Relaxed surfaces of S2W2N4Ge2Te6Mo3 (P3)

Miller indices refer to the conventional cell with roughly a = 6.1 Å, c = 25.7 Å. A slab's termination, or an adsorbate's site, needn't be the most stable one. Unless it was free, the lattice is the bulk crystal's, which may come from another functional.

A (0001) slab (4 Ge, 6 Mo, 8 N, 4 S, 12 Te and 4 W atoms), relaxed in r2SCAN with the first 20 atoms held:
38
Lattice="6.1253 0 0 -3.0627 5.3047 0 0 0 35.0612" pbc="T T F"
S 0 0 14.999
S 3.065 0 15.002
S -1.532 2.654 15.002
S 1.53 2.65 15.002
W -0.001 1.768 16.602
W 3.063 1.768 16.602
W -1.531 4.421 16.602
W 1.532 4.42 16.602
N 0 0 17.792
N 3.064 0 17.793
N -1.532 2.654 17.793
N 1.53 2.651 17.793
Ge 0 0 19.651
Ge 3.064 0 19.653
Ge -1.532 2.654 19.653
Ge 1.53 2.651 19.653
N 1.532 0.882 20.208
N 4.595 0.886 20.208
N 0 3.536 20.212
N 3.06 3.537 20.208
Te 2.043 0 7.371
Te -1.021 1.769 7.371
Te 2.041 3.536 7.371
Mo 0 0 9.168
Mo 3.063 1.768 9.172
Mo 0 3.536 9.171
Te 2.039 0 10.971
Te -1.019 1.766 10.971
Te 2.043 3.539 10.971
Te 1.02 1.769 24.094
Te -2.04 3.536 24.094
Te 1.02 5.304 24.094
Mo 2.042 0 25.894
Mo -1.021 1.768 25.894
Mo 2.042 3.536 25.894
Te 4.083 0 27.693
Te 1.021 1.768 27.693
Te -2.042 3.536 27.693

A (0001) slab (4 Ge, 6 Mo, 8 N, 4 S, 12 Te and 4 W atoms), relaxed in r2SCAN with the first 13 atoms held:
38
Lattice="6.1253 0 0 -3.0627 5.3047 0 0 0 35.0541" pbc="T T F"
Te 2.043 0 14.842
Te -1.021 1.769 14.842
Te 2.041 3.536 14.842
Mo 0 0 16.639
Mo 3.063 1.768 16.642
Mo 0 3.536 16.642
Te 2.039 0 18.44
Te -1.019 1.766 18.44
Te 2.043 3.539 18.44
S 0 0 22.471
S 3.065 0 22.474
S -1.532 2.654 22.474
S 1.53 2.65 22.474
Te 4.084 0 7.364
Te 1.021 1.768 7.364
Te -2.042 3.536 7.364
Mo 2.042 0 9.163
Mo -1.021 1.768 9.163
Mo 2.042 3.536 9.163
Te 4.084 0 10.964
Te 1.021 1.768 10.964
Te -2.042 3.536 10.964
W -0.001 1.768 24.074
W 3.063 1.768 24.074
W -1.531 4.421 24.074
W 1.532 4.42 24.074
N 0 0 25.264
N 3.063 0 25.264
N -1.532 2.653 25.264
N 1.531 2.652 25.264
Ge 0 0 27.124
Ge 3.063 0 27.124
Ge -1.531 2.653 27.124
Ge 1.531 2.652 27.124
N 1.531 0.884 27.681
N 4.594 0.884 27.681
N 0 3.536 27.681
N 3.063 3.537 27.681
